Relaxed structures: amorphous SiO2/HfO2 with an oxide layer of 75% Ba and 25% Pr

Each slab has the added oxide between SiO2 below and HfO2 above. Learned potentials melted, quenched and relaxed it. DFT then relaxed only its middle, for up to 12 steps.

A slab (Ba6Hf24O105Pr2Si24), relaxed in r2SCAN:
161
Lattice="10.5 0 0 0 10.5 0 0 0 30" pbc="T T F"
O 8.038 7.598 5.499
O 9.515 9.741 5.521
O 1.297 8.131 5.584
O 1.598 0.231 5.749
O 1.614 5.299 5.702
O 8.597 4.931 5.884
O 2.584 2.646 5.998
O 6.602 9.758 5.978
Si 8.099 9.102 6.129
Si 0.568 9.525 6.082
Si 1.216 6.733 6.425
O 4.185 0.449 6.46
O 0.085 3.268 6.496
Si 1.607 3.85 6.506
Si 8.619 6.443 6.463
Si 2.69 1.112 6.581
O 10.165 6.702 6.864
Si 9.147 3.828 6.96
O 7.977 2.748 7.126
Si 5.559 10.349 7.117
O 8.351 9.051 7.74
O 0.426 9.484 7.708
O 7.773 6.522 7.835
O 2.138 6.81 7.76
O 6.371 1.012 7.865
O 2.039 4.202 8.025
O 2.243 1.185 8.151
O 9.152 0.88 8.326
Si 7.746 1.691 8.321
O 5.19 9.317 8.349
O 9.245 4.48 8.468
Si 9.56 9.828 8.496
Si 2.451 5.575 8.773
Si 8.066 5.465 9.016
O 4.051 5.562 9.018
O 6.657 4.666 9.095
Si 2.531 0.749 9.691
O 4.811 3.263 9.737
O 7.453 2.241 9.807
Si 5.236 4.827 9.762
Si 5.071 9.462 9.936
O 3.974 0.146 9.967
O 9.191 9.65 10.101
O 1.842 5.462 10.289
O 8.584 5.995 10.434
O 6.542 9.9 10.446
O 2.631 2.152 10.5
O 1.372 10.441 10.484
O 4.526 8.233 10.783
Si 4.035 2.737 11.04
O 5.479 5.568 11.17
Si 7.974 9.967 11.179
Si 6.792 2.124 11.299
Ba 0.168 2.759 11.393
O 5.208 1.754 11.671
O 7.868 0.996 11.888
O 3.571 4.023 11.868
Si 2.463 5.269 11.856
O 6.908 3.571 11.989
Si 8.863 5.794 12.06
Si 1.493 10.201 12.183
O 3.103 6.664 12.289
Si 3.891 8.08 12.314
O 8.116 8.931 12.386
O 2.788 9.283 12.432
O 9.304 4.358 12.533
Si 6.184 5.005 12.52
O 9.882 6.974 12.487
O 0.138 9.46 12.636
O 1.366 4.69 12.822
O 7.405 6.085 12.783
O 1.58 1.121 12.886
Si 9.52 8.42 13.131
O 4.968 8.23 13.458
O 5.451 4.728 13.865
Ba 7.721 3.199 14.697
O 9.146 8.347 14.666
Pr 6.757 7.755 14.882
Ba 3.292 0.893 15.052
Pr 1.096 4.773 15.189
O 2.768 6.244 15.687
O 2.094 9.303 15.696
O 5.872 1.878 15.835
O 9.56 4.146 15.912
O 7.33 5.735 15.904
O 2.188 2.943 16.134
Ba 4.769 4.71 16.359
Hf 3.132 7.934 16.545
O 5.12 7.452 16.57
O 6.858 9.409 16.626
Ba 10.118 9.43 16.916
O 0.228 6.27 17.12
Hf 8.812 5.504 17.171
Hf 6.183 0.699 17.341
O 4.537 9.849 17.721
O 8.166 0.805 17.932
O 1.383 0.704 18.135
O 4.16 1.874 18.171
Hf 2.246 2.639 18.151
O 7.991 7.388 18.22
O 3.011 4.517 18.308
Hf 6.023 8.208 18.264
O 2.404 7.553 18.373
O 8.143 4.183 18.47
O 0.571 3.775 18.809
Hf 1.403 5.68 18.775
O 5.056 6.618 19.087
O 6.091 0.869 19.474
O 10.046 9.422 19.61
Hf 4.148 0.364 19.659
O 10.155 5.931 19.836
Hf 8.185 0.633 19.892
Ba 5.504 4.123 19.932
Hf 0.902 0.362 19.998
O 9.992 1.792 20.036
Hf 9.331 3.821 20.011
O 5.039 9.004 19.951
Hf 8.83 7.478 20.093
Hf 3.584 7.603 20.081
O 2.523 1.808 20.279
O 2.44 5.979 20.545
O 7.666 9.196 20.494
O 2.505 9.462 20.464
O 7.706 2.532 20.589
O 7.693 5.877 20.613
O 3.8 0.556 22.171
O 9.051 0.555 22.175
O 3.798 4.056 22.173
O 9.05 4.055 22.177
O 3.801 7.556 22.169
O 9.052 7.554 22.175
O 1.272 0.555 22.363
O 6.523 0.556 22.367
O 1.27 4.056 22.367
O 6.521 4.053 22.367
O 1.272 7.556 22.366
O 6.525 7.554 22.366
Hf 2.386 2.307 22.654
Hf 7.638 2.306 22.659
Hf 2.386 5.807 22.653
Hf 7.637 5.804 22.657
Hf 2.388 9.306 22.652
Hf 7.639 9.305 22.657
Hf 5.051 0.554 23.757
Hf 10.303 0.554 23.758
Hf 5.05 4.053 23.757
Hf 10.301 4.055 23.761
Hf 5.051 7.554 23.754
Hf 10.302 7.555 23.759
O 3.755 2.307 24.129
O 9.007 2.307 24.134
O 3.754 5.81 24.128
O 9.005 5.807 24.133
O 3.756 9.309 24.127
O 9.006 9.308 24.132
O 0.949 2.304 24.181
O 6.197 2.304 24.184
O 0.948 5.806 24.182
O 6.196 5.803 24.179
O 0.949 9.306 24.18
O 6.197 9.304 24.18

A slab (Ba6Hf24O105Pr2Si24), relaxed in r2SCAN:
161
Lattice="10.5 0 0 0 10.5 0 0 0 30" pbc="T T F"
O 6.117 7.909 5.429
O 3.55 8.438 5.368
O 8.722 7.001 5.6
O 0.806 8.001 5.562
O 2.307 5.9 5.809
O 5.354 0.035 6.027
Si 2.321 7.546 5.99
O 6.654 5.325 6.07
Si 4.986 8.916 6.054
Si 7.18 6.887 6.16
O 6.625 2.439 6.431
Si 10.06 7.42 6.466
O 7.717 10.283 6.896
Si 6.469 0.862 6.952
O 0.992 3.598 7.003
Si 6.401 3.985 7.013
Si 1.484 5.181 7.057
O 0.138 6.085 7.227
O 9.618 8.591 7.518
O 4.889 4.062 7.582
O 7.299 7.582 7.646
O 2.421 7.739 7.605
O 4.834 8.659 7.661
Si 8.091 9.01 7.883
O 7.447 4.266 8.212
Si 1.266 2.675 8.338
O 2.571 5.163 8.283
O 2.777 10.134 8.448
O 0.709 1.144 8.45
O 2.889 2.609 8.529
Si 3.432 8.661 8.455
O 6.251 1.048 8.577
Si 3.678 4.028 8.649
Si 1.635 0.203 9.424
O 7.947 9.682 9.381
O 0.667 3.528 9.57
O 8.244 2.006 9.708
Si 7.765 3.578 9.678
Si 7.277 0.68 9.778
O 3.469 7.902 9.875
O 0.782 9.476 10.001
O 4.045 4.26 10.192
O 8.932 4.47 10.376
O 6.491 3.724 10.631
O 5.514 6.245 10.61
O 2.255 1.006 10.67
Si 10.393 3.918 10.906
O 5.584 8.731 10.91
Ba 7.886 7.312 11.002
Si 4.483 7.495 11.074
O 6.592 0.557 11.224
Si 5.276 4.688 11.168
O 10.389 7.757 11.549
Si 0.602 9.239 11.612
O 0.565 5.181 11.662
O 10.27 2.654 11.875
Si 5.646 9.914 12.041
Si 2.956 1.222 12.141
O 10.077 10.46 12.062
O 4.196 0.112 12.272
O 3.65 2.619 12.344
O 3.979 7.237 12.533
Si 0.061 6.474 12.569
O 1.829 9.169 12.577
Si 0.042 1.338 12.829
O 5.316 4.703 12.75
O 9.065 6.307 13.144
O 1.638 1.246 13.17
O 6.405 9.371 13.309
Ba 5.847 2.151 13.668
Ba 2.721 4.605 13.741
O 1.046 6.607 13.807
O 9.653 1.561 14.138
Ba 5.88 7.016 14.477
Pr 2.025 8.709 14.862
O 0.321 4.327 15.109
O 4.267 0.994 15.186
O 8.211 4.826 15.264
Hf 9.729 6.299 15.319
O 10.362 8.288 15.322
Hf 9.187 3.147 15.38
O 7.453 2.038 15.729
O 3.524 7.081 15.737
O 2.662 3.347 16.014
O 8.035 7.298 16.149
Ba 9.103 10.072 16.444
Hf 3.431 1.629 16.747
O 2.04 0.02 16.8
Si 6.666 1.892 17.136
O 10.057 2.684 17.077
Hf 1.135 3.955 17.119
O 0.119 5.869 17.073
O 5.287 2.816 17.236
O 5.723 7.649 17.339
O 6.538 0.326 17.399
Si 7.282 7.246 17.572
Hf 3.7 7.063 17.698
O 1.64 7.963 17.823
O 7.485 2.651 18.32
O 2.403 5.338 18.303
O 1.933 2.465 18.407
O 7.458 5.8 18.358
O 7.907 8.521 18.411
O 3.928 0.786 18.685
Hf 1.985 9.823 18.669
Hf 6.116 4.074 18.893
O 4.824 5.752 18.912
Hf 0.764 6.514 18.948
O 3.708 8.681 18.863
O 10.352 9.929 19.093
Pr 5.737 9.674 19.158
O 10.147 4.806 19.417
Ba 9.689 2.171 19.793
O 4.607 3.421 20.018
Hf 3.049 2.03 20.053
Hf 3.362 5.205 20.225
Hf 8.536 5.71 20.208
O 9.925 7.293 20.182
Hf 8.859 9.022 20.176
O 7.518 0.012 20.526
O 2.02 0.362 20.535
O 7.324 4.078 20.516
O 2.158 6.822 20.458
O 2.066 3.746 20.674
O 7.409 7.376 20.669
O 3.386 2.002 22.269
O 8.635 2 22.267
O 3.387 5.491 22.267
O 8.635 5.496 22.267
O 3.389 8.992 22.263
O 8.641 8.994 22.267
O 0.856 1.995 22.458
O 6.106 1.996 22.461
O 0.857 5.494 22.458
O 6.107 5.494 22.463
O 0.861 8.995 22.465
O 6.112 8.993 22.455
Hf 1.973 0.246 22.748
Hf 7.224 0.246 22.743
Hf 1.976 3.746 22.75
Hf 7.225 3.745 22.749
Hf 1.976 7.244 22.745
Hf 7.228 7.244 22.749
Hf 4.641 8.992 23.847
Hf 4.638 1.995 23.854
Hf 9.887 1.995 23.852
Hf 4.638 5.493 23.855
Hf 9.889 5.494 23.852
Hf 9.888 8.994 23.854
O 3.341 0.247 24.218
O 8.589 0.248 24.22
O 3.342 3.752 24.228
O 8.593 3.752 24.225
O 3.345 7.245 24.217
O 8.595 7.247 24.224
O 0.532 0.246 24.277
O 5.783 0.242 24.268
O 0.536 3.742 24.275
O 5.787 3.741 24.279
O 0.538 7.242 24.275
O 5.788 7.246 24.276

A slab (Ba6Hf24O105Pr2Si24), relaxed in r2SCAN:
161
Lattice="10.5 0 0 0 10.5 0 0 0 29" pbc="T T F"
O 10.174 3.996 5.072
O 0.719 6.55 5.139
O 10.313 9.225 5.232
O 7.575 3.194 5.373
O 2.319 4.42 5.45
O 6.128 1.006 5.549
O 9.475 1.37 5.463
O 4.923 3.544 5.724
Si 0.816 5 5.704
Si 9.132 2.937 5.78
Si 0.765 8.012 5.843
O 2.261 8.677 5.903
O 4.152 6.164 5.992
Si 10.264 0.127 6.116
Si 6.217 2.586 6.051
O 5.412 8.695 6.126
Si 3.755 4.588 6.223
O 3.888 0.28 6.303
O 1.303 0.606 6.332
Si 5.433 10.312 6.444
Si 2.505 10.096 6.705
Si 4.936 7.294 6.869
O 0.504 5.069 7.302
O 6.242 6.45 7.316
O 9.269 3.171 7.384
O 0.287 7.834 7.387
O 9.679 10.195 7.579
O 6.409 2.52 7.676
O 8.171 8.088 7.737
O 3.454 4.271 7.787
O 6.099 10.469 7.927
Si 9.619 8.668 8.137
Si 9.75 4.507 8.169
O 4.032 7.667 8.173
O 8.523 5.543 8.295
Si 7.463 6.754 8.309
O 2.544 9.824 8.297
Si 6.594 1.3 8.737
Si 3.322 8.72 9.206
O 8.097 1.057 9.304
O 2.062 2.843 9.404
Si 3.114 4.091 9.384
O 10.136 3.862 9.596
O 0.146 1.146 9.68
O 6.76 7.066 9.722
O 9.651 9.146 9.705
O 5.692 1.368 10.046
Si 0.614 2.643 10.041
O 2.407 5.392 10.025
O 2.172 7.958 10.05
Si 9.319 0.25 10.051
O 4.262 9.537 10.252
O 4.278 3.646 10.437
O 0.053 6.421 10.584
Si 1.69 6.591 10.859
O 8.03 5.205 10.979
Si 5.055 0.231 11.08
Si 7.011 6.527 11.23
O 9.146 0.292 11.635
Si 9.352 6.034 11.623
O 3.916 1.235 11.736
O 0.514 2.79 11.652
O 8.366 7.395 11.79
Si 4.245 2.868 11.907
Ba 8.001 2.785 12.094
O 6.149 10.206 12.087
O 5.847 6.425 12.244
Ba 1.241 9.641 12.205
O 1.89 6.877 12.404
O 2.883 3.37 12.707
O 5.523 3.104 12.833
Si 1.413 2.704 12.991
O 9.693 5.324 12.968
Pr 8.071 9.292 13.295
O 1.517 1.234 13.587
O 10.242 8.96 14.079
O 0.824 3.642 14.189
O 8.899 2.366 14.554
Ba 5.737 5.789 14.713
Ba 0.52 6.541 14.686
O 7.304 7.76 14.898
Si 10.083 3.247 15.219
Ba 3.23 2.086 15.345
O 7.662 10.397 15.406
O 9.482 4.569 15.909
Pr 6.873 1.984 16.026
O 5.037 0.274 16.172
O 5.114 3.503 16.29
Hf 6.698 8.903 16.348
Ba 10.175 10.46 16.351
O 0.352 2.565 16.512
O 5.1 7.659 16.454
O 8.411 2.379 17.745
O 8.3 8.511 17.694
O 0.661 8.576 17.732
O 3.231 1.999 17.915
Hf 9.833 3.93 17.944
O 0.634 5.624 17.863
O 3.353 5.456 18.003
O 5.833 5.474 18.018
Hf 4.435 0.237 18.093
O 8.581 5.571 18.095
O 3.349 8.978 18.072
Hf 4.717 3.764 18.298
Hf 4.577 7.138 18.312
O 5.848 1.76 18.376
Hf 9.933 7.17 18.397
O 5.996 9.517 18.376
O 0.956 0.308 19.26
O 0.865 3.556 19.289
Hf 1.865 8.973 19.427
Hf 7.47 2.153 19.539
Hf 1.975 5.446 19.485
Hf 7.202 5.52 19.538
Hf 2.036 1.922 19.574
Hf 7.442 8.914 19.567
O 6.107 7.301 19.691
O 6.151 3.769 19.784
O 0.79 7.203 19.89
O 3.477 0.317 20.012
O 8.242 0.267 19.953
O 3.358 3.757 19.988
O 8.708 3.774 19.955
O 3.295 7.189 19.976
O 8.649 7.286 20.038
O 2.19 2.015 21.655
O 7.441 2.017 21.66
O 2.182 5.5 21.658
O 7.432 5.501 21.66
O 2.189 9.004 21.657
O 7.441 9.004 21.658
O 9.964 2.006 21.85
O 9.965 9.001 21.846
O 4.715 2.01 21.852
O 4.708 5.509 21.859
O 9.958 5.503 21.854
O 4.711 9.005 21.853
Hf 3.6 0.259 22.141
Hf 8.851 0.253 22.14
Hf 3.594 3.757 22.145
Hf 8.841 3.753 22.145
Hf 3.594 7.256 22.145
Hf 8.846 7.252 22.142
Hf 0.932 2.006 23.238
Hf 6.183 2.009 23.242
Hf 0.927 5.501 23.241
Hf 6.178 5.506 23.245
Hf 0.931 9.001 23.237
Hf 6.181 9.006 23.239
O 2.223 0.258 23.606
O 7.474 0.258 23.606
O 2.218 3.755 23.616
O 7.468 3.757 23.621
O 2.219 7.254 23.613
O 7.471 7.254 23.611
O 5.034 0.257 23.668
O 10.284 0.251 23.665
O 5.027 3.757 23.674
O 10.277 3.753 23.671
O 5.03 7.261 23.675
O 10.28 7.254 23.67

A slab (Ba6Hf24O105Pr2Si24), relaxed in r2SCAN:
161
Lattice="10.5 0 0 0 10.5 0 0 0 30" pbc="T T F"
O 3.506 0.895 5.343
O 6.03 0.002 5.471
O 0.724 1.404 5.494
O 8.492 1.073 5.572
O 3.828 8.836 5.782
Si 4.524 10.298 6.007
Si 2.151 1.126 6.226
O 1.508 7.546 6.344
Si 7.138 0.727 6.416
Si 9.848 1.529 6.351
O 7.426 4.479 6.4
O 4.62 3.964 6.456
O 1.972 4.996 6.553
O 9.909 5.659 6.634
O 9.697 3.078 6.757
Si 2.565 8.672 6.827
O 1.912 10.171 6.948
O 6.497 2.115 6.987
Si 0.924 6.165 7.018
O 2.488 2.455 7.122
Si 6.124 3.7 7.059
Si 3.104 3.962 7.123
Si 8.919 4.444 7.106
O 4.598 0.019 7.645
O 7.571 10.186 7.6
O 9.974 0.565 7.664
O 3.237 8.404 8.301
Si 8.942 10.105 8.482
O 6.092 4.233 8.602
O 3.309 4.565 8.588
O 0.801 6.593 8.587
O 8.658 4.427 8.724
O 9.435 8.549 8.717
Si 4.135 9.627 8.929
Si 7.329 4.106 9.636
Si 0.091 7.678 9.571
O 2.969 0.112 9.663
O 9.763 2.425 9.9
O 7.221 2.463 9.943
O 1.979 2.907 9.887
O 8.572 0.141 9.97
Si 3.023 4.149 10.122
O 5.192 9.355 10.061
O 1.017 8.848 10.252
Si 8.494 1.652 10.564
Si 0.658 2.494 10.657
Si 1.864 10.148 10.741
O 2.235 5.441 10.82
O 10.281 6.609 10.818
O 7.246 4.958 10.963
O 0.844 0.898 11.072
O 4.174 3.722 11.122
Ba 5.145 1.224 11.406
Si 0.78 5.515 11.559
O 0.41 3.827 11.663
Ba 5.342 6.428 11.916
O 8.361 1.712 12.144
O 2.704 9.788 12.102
O 0.865 5.819 13.119
O 2.119 1.541 13.229
Ba 8.364 4.413 13.312
Si 2.595 0.048 13.583
Ba 9.94 0.623 13.835
Pr 2.14 3.736 13.849
O 6.977 7.508 13.785
O 5.896 4.543 13.96
O 4.144 0.269 14.151
O 3.715 5.905 14.309
O 0.026 3.045 14.528
O 1.641 9.681 14.521
Si 5.021 5.29 15.04
Ba 1.553 7.134 15.249
Si 6.918 7.69 15.347
O 5.932 1.65 15.456
Si 4.421 1.101 15.555
O 8.173 3.155 15.674
O 8.335 0.518 15.764
O 3.347 2.293 15.757
O 5.938 6.432 15.927
O 1.671 4.492 15.971
O 6.115 9.013 15.967
Si 7.423 1.812 16.135
O 9.845 5.709 16.192
Hf 10.123 3.788 16.333
O 8.272 7.738 16.259
O 4.535 4.598 16.475
O 4.18 0.049 16.796
Si 5.106 9.274 17.211
Hf 2.845 3.594 17.333
O 4.158 8.003 17.518
Pr 8.314 9.72 17.699
O 7.249 1.732 17.756
Hf 5.035 6.095 17.933
Hf 8.869 6.308 17.858
O 0.791 3.254 17.976
O 8.782 4.157 18.123
O 3.126 5.298 18.475
O 6.995 6.772 18.474
O 5.982 9.708 18.524
O 10.185 0.166 18.568
O 9.695 7.989 18.654
O 3.205 2.304 18.856
O 5.94 4.609 18.94
Ba 2.381 9.569 19.202
Hf 7.147 3.099 19.291
Hf 10.308 3.714 19.643
O 9.99 5.718 19.599
O 4.74 6.755 20.027
O 5.796 1.91 20.148
O 8.901 2.336 20.078
O 1.606 7.228 20.288
Hf 6.084 0.05 20.434
Hf 9.891 0.59 20.43
Hf 2.966 5.863 20.441
Hf 6.665 6.105 20.523
O 0.974 1.879 20.559
Hf 10.063 7.519 20.592
Hf 2.847 2.567 20.73
O 8.048 10.096 20.742
O 1.497 4.279 20.793
O 7.724 4.438 20.909
O 4.137 4.17 21.035
O 8.075 7.347 20.953
O 0.549 9.456 20.976
O 4.392 9.806 20.99
O 2.725 0.531 22.611
O 6.229 0.532 22.613
O 9.73 0.533 22.607
O 2.717 5.782 22.604
O 6.221 5.781 22.599
O 9.732 5.782 22.603
O 2.728 3.255 22.804
O 6.233 3.256 22.801
O 9.731 3.255 22.806
O 2.724 8.506 22.805
O 6.226 8.506 22.796
O 9.725 8.507 22.799
Hf 0.979 4.373 23.092
Hf 4.478 4.372 23.085
Hf 7.982 4.37 23.088
Hf 0.975 9.623 23.092
Hf 4.476 9.623 23.095
Hf 7.977 9.623 23.091
Hf 2.73 1.786 24.195
Hf 6.231 1.789 24.195
Hf 9.731 1.784 24.195
Hf 2.722 7.034 24.189
Hf 6.224 7.036 24.184
Hf 9.725 7.037 24.189
O 0.977 0.492 24.567
O 4.479 0.493 24.568
O 7.984 0.493 24.565
O 0.981 2.935 24.622
O 4.482 2.935 24.615
O 7.98 2.936 24.622
O 0.975 5.743 24.566
O 4.472 5.742 24.554
O 7.975 5.745 24.555
O 0.971 8.186 24.619
O 4.476 8.183 24.617
O 7.972 8.185 24.616

A slab (Ba6Hf24O105Pr2Si24), relaxed in r2SCAN:
161
Lattice="10.5 0 0 0 10.5 0 0 0 30" pbc="T T F"
O 4.682 3.587 5.418
O 3.889 1.062 5.503
O 7.399 4.626 5.53
O 5.248 6.187 5.496
O 4.439 8.883 5.593
O 0.279 1.008 5.935
O 2.062 2.992 5.855
Si 5.783 4.693 5.914
Si 3.622 2.554 6.141
O 9.86 3.636 6.106
O 8.658 9.953 6.191
O 9.553 6.292 6.264
Si 5.192 7.603 6.291
Si 4.602 10.347 6.3
Si 0.587 2.57 6.427
Si 8.778 4.847 6.431
O 6.201 0.14 6.467
O 6.732 8.081 6.568
O 0.325 8.695 6.702
Si 10.162 10.208 6.732
Si 7.301 9.563 6.97
Si 10.303 7.266 7.356
O 5.727 4.439 7.506
O 4.367 7.405 7.661
O 3.867 2.398 7.761
O 4.069 10.345 7.845
O 0.714 2.523 8.043
O 8.222 4.952 7.978
O 1.017 6.368 7.972
O 10.142 0.188 8.287
O 9.318 7.638 8.6
O 7.586 9.566 8.573
Si 6.739 4.906 8.664
Si 4.22 1.172 8.787
Si 10.347 1.604 9.054
Si 4.479 6.776 9.134
O 8.864 2.215 9.287
O 5.897 6.047 9.361
O 5.679 1.168 9.488
O 3.188 5.833 9.477
Si 1.583 6.298 9.533
Si 8.47 8.64 9.568
O 6.815 3.795 9.836
O 3.123 1.179 9.96
O 1.714 7.813 10.114
O 4.749 7.943 10.245
O 0.599 1.572 10.445
Si 8.041 2.956 10.464
O 0.733 5.318 10.521
O 7.476 7.742 10.452
O 9.283 9.593 10.602
Si 6.055 0.874 11.051
O 8.974 4.003 11.241
Si 6.089 8.195 11.213
O 7.338 1.81 11.421
O 6.325 9.823 11.391
Si 3.298 0.706 11.511
Si 2.175 8.377 11.59
O 3.252 9.608 11.557
Si 10.327 4.75 11.831
O 4.755 1.283 11.943
Si 0.69 1.835 12.03
O 0.852 9.181 12.112
Si 9.834 9.723 12.125
O 0.629 3.402 12.413
O 2.18 1.367 12.467
Ba 4.344 5.387 12.539
O 5.949 7.335 12.531
O 10.021 0.837 12.606
O 2.587 7.251 12.623
O 10 5.788 12.964
O 9.026 9 13.279
O 5.943 4.699 14.336
Ba 7.764 6.655 14.29
Ba 7.739 0.457 14.511
O 5.735 1.955 14.596
Ba 0.895 8.276 14.632
Si 5.913 3.409 15.312
O 5.808 9.295 15.572
O 2.263 10.491 15.917
O 7.277 3.291 16.23
O 4.505 3.433 16.227
Pr 4.497 0.75 16.31
O 9.869 1.817 16.35
O 0.612 6.709 16.509
Ba 0.46 4.246 16.756
O 8.252 7.793 16.769
O 0.011 9.261 16.894
O 7.166 0.472 17.085
Hf 0.803 0.51 17.16
Hf 6.602 8.849 17.335
Ba 3.154 7.792 17.483
Hf 8.214 2.016 17.565
Hf 9.911 7.54 17.841
O 2.063 2.166 17.932
O 5.632 7.183 18.004
Hf 3.852 3.554 18.136
O 4.813 9.809 18.071
O 2.438 5.046 18.172
O 9.424 5.623 18.436
O 9.453 0.784 18.67
O 5.02 1.947 18.66
O 1.768 10.28 18.916
O 5.192 4.735 18.979
O 8.033 3.172 19.282
O 1.681 7.369 19.422
O 7.172 9.203 19.369
O 9.95 8.647 19.748
O 0.449 3.479 19.911
Hf 5.451 6.559 19.881
Hf 1.79 1.834 19.962
Hf 5.205 10.137 20.002
Hf 9.106 4.694 20.127
Hf 1.916 5.189 20.135
O 3.104 3.34 20.155
O 4.491 8.348 20.217
Hf 8.739 10.241 20.165
Hf 1.343 9.05 20.373
Pr 5.949 3.09 20.458
O 7.198 5.724 20.683
O 0.256 0.516 20.849
O 3.546 0.679 20.759
O 6.985 0.808 20.774
O 3.674 5.932 20.797
O 0.111 5.875 20.856
O 1.869 4.561 22.404
O 5.368 4.561 22.403
O 8.863 4.563 22.406
O 1.879 9.811 22.4
O 5.38 9.811 22.405
O 8.874 9.813 22.401
O 1.871 1.84 22.594
O 5.373 1.839 22.601
O 8.872 1.843 22.598
O 1.873 7.09 22.598
O 5.375 7.09 22.6
O 8.874 7.09 22.599
Hf 0.122 0.728 22.88
Hf 3.622 0.726 22.884
Hf 7.123 0.726 22.887
Hf 0.122 5.977 22.887
Hf 3.623 5.977 22.885
Hf 7.122 5.975 22.888
Hf 1.869 3.312 23.987
Hf 5.369 3.314 23.989
Hf 8.869 3.313 23.991
Hf 1.876 8.564 23.986
Hf 5.377 8.563 23.99
Hf 8.876 8.564 23.988
O 0.121 2.165 24.411
O 3.617 2.168 24.41
O 7.121 2.166 24.415
O 0.115 4.608 24.36
O 3.618 4.611 24.361
O 7.112 4.608 24.364
O 0.126 7.417 24.414
O 3.624 7.42 24.41
O 7.127 7.416 24.415
O 0.125 9.859 24.353
O 3.627 9.862 24.361
O 7.128 9.86 24.363

A slab (Ba6Hf24O105Pr2Si24), relaxed in r2SCAN:
161
Lattice="10.5 0 0 0 10.5 0 0 0 30" pbc="T T F"
O 6.951 3.549 5.398
O 6.337 0.711 5.468
O 8.089 6.135 5.723
O 4.456 2.57 5.769
O 9.718 8.455 5.78
Si 6.037 2.273 5.909
O 7.079 8.586 5.95
O 1.895 8.942 5.932
O 0.237 0.528 6.075
Si 8.378 7.651 6.316
O 2.039 2.406 6.405
Si 7.242 4.876 6.37
Si 0.393 9.435 6.374
O 4.548 9.423 6.439
Si 6.135 9.835 6.389
O 3.613 6.975 6.459
O 5.799 5.492 6.764
Si 3.227 8.515 6.787
O 9.952 2.892 6.896
Si 0.662 1.818 6.981
Si 3.451 2.865 7.024
O 3.433 4.455 7.306
Si 4.321 5.8 7.33
O 6.229 2.314 7.507
O 8.01 4.345 7.715
O 8.595 7.397 7.903
O 6.647 10.227 7.886
O 0.296 9.447 7.987
Si 8.977 3.139 8.178
O 3.767 2.085 8.441
O 2.76 8.645 8.361
Si 6.831 1.205 8.508
O 0.946 1.65 8.592
O 8.358 1.677 8.61
O 4.397 6.359 8.826
Si 1.286 8.733 9.048
O 0.512 7.299 9.225
Si 9.327 7.41 9.384
O 9.799 3.398 9.586
O 5.911 1.248 9.828
Si 4.3 1.519 9.863
Si 0.738 2.625 9.879
O 1.697 3.932 10.102
O 9.002 8.842 10.136
O 8.745 6.21 10.208
O 3.373 0.32 10.373
Si 4.319 6.355 10.425
O 1.271 9.458 10.477
O 2.737 6.291 10.801
O 5.08 4.987 10.932
O 1.089 1.621 11.088
O 4.201 2.521 11.105
Si 1.954 0.224 11.229
O 5.027 7.577 11.18
Si 1.923 4.984 11.313
Ba 7.881 4.585 11.558
Si 8.557 9.471 11.57
O 6.906 9.307 11.679
O 8.92 0.453 11.936
Si 4.495 3.831 11.941
O 0.602 5.37 12.124
Si 6.02 8.145 12.337
O 2.983 4.306 12.383
O 9.13 8.467 12.792
O 2.159 10.373 12.756
O 7.003 6.971 12.939
O 5.38 3.605 13.218
O 9.591 3.534 13.344
Si 10.435 4.866 13.596
O 5.285 8.816 13.632
Ba 1.219 8.106 13.678
O 9.308 6.061 13.782
Si 8.377 7.4 13.807
O 3.511 7.012 13.869
Ba 4.153 0.814 13.974
Ba 8.156 1.63 14.031
O 1.117 4.922 14.661
Pr 3.563 4.833 14.79
Si 4.468 7.914 14.803
O 8.183 7.956 15.266
O 3.191 2.616 15.429
O 5.472 7.011 15.691
O 3.591 8.964 15.689
O 0.391 7.628 16.056
O 5.108 0.638 16.379
O 8.577 1.947 16.483
O 5.102 4.296 16.484
Ba 0.826 3.216 16.834
O 3.166 6.183 16.768
Hf 4.355 2.473 17.065
O 9.138 4.584 17.243
Pr 8.818 6.796 17.293
Hf 5.042 6.111 17.494
Hf 1.597 7.229 17.483
Hf 4.099 9.814 17.6
O 3.009 0.963 17.787
Ba 9.276 10.196 17.75
Hf 7.928 3.179 17.896
O 6.101 2.345 18.26
O 3.029 3.382 18.389
O 6.738 5.189 18.405
O 1.157 5.416 18.377
O 5.07 8.118 18.397
O 2.35 8.842 18.434
O 7.704 8.432 18.604
O 10.481 7.807 18.726
O 0.877 1.643 18.907
O 8.715 1.975 19.289
O 4.235 5.612 19.411
O 4.699 0.209 19.506
Hf 2.904 1.648 19.717
Hf 2.356 4.933 19.812
Hf 6.354 8.556 19.952
Hf 6.11 1.583 20.186
Hf 1.07 8.687 20.168
O 9.996 10.025 20.204
Hf 5.915 4.879 20.285
Hf 10.28 1.413 20.439
O 4.558 2.884 20.417
O 1.818 3.203 20.742
O 7.142 3.361 20.719
O 6.775 6.728 20.7
O 1.951 6.838 20.663
O 7.089 10.324 20.697
O 2.029 10.483 20.721
O 0.642 1.551 22.353
O 5.891 1.551 22.36
O 0.642 5.052 22.354
O 5.891 5.051 22.36
O 0.643 8.55 22.355
O 5.892 8.55 22.359
O 3.17 1.546 22.555
O 8.418 1.546 22.555
O 3.17 5.046 22.553
O 8.418 5.047 22.554
O 3.171 8.546 22.551
O 8.42 8.545 22.555
Hf 2.057 3.296 22.838
Hf 7.306 3.296 22.844
Hf 2.057 6.796 22.837
Hf 7.306 6.796 22.844
Hf 2.058 10.296 22.839
Hf 7.307 10.295 22.844
Hf 4.642 1.545 23.944
Hf 9.895 1.546 23.939
Hf 4.641 5.045 23.944
Hf 9.894 5.046 23.94
Hf 4.642 8.545 23.942
Hf 9.895 8.544 23.941
O 0.689 3.297 24.31
O 5.938 3.298 24.318
O 0.69 6.799 24.312
O 5.938 6.799 24.317
O 0.689 10.3 24.311
O 5.938 10.298 24.316
O 3.497 3.297 24.366
O 8.749 3.296 24.366
O 3.496 6.796 24.365
O 8.749 6.795 24.368
O 3.497 10.296 24.366
O 8.749 10.296 24.367
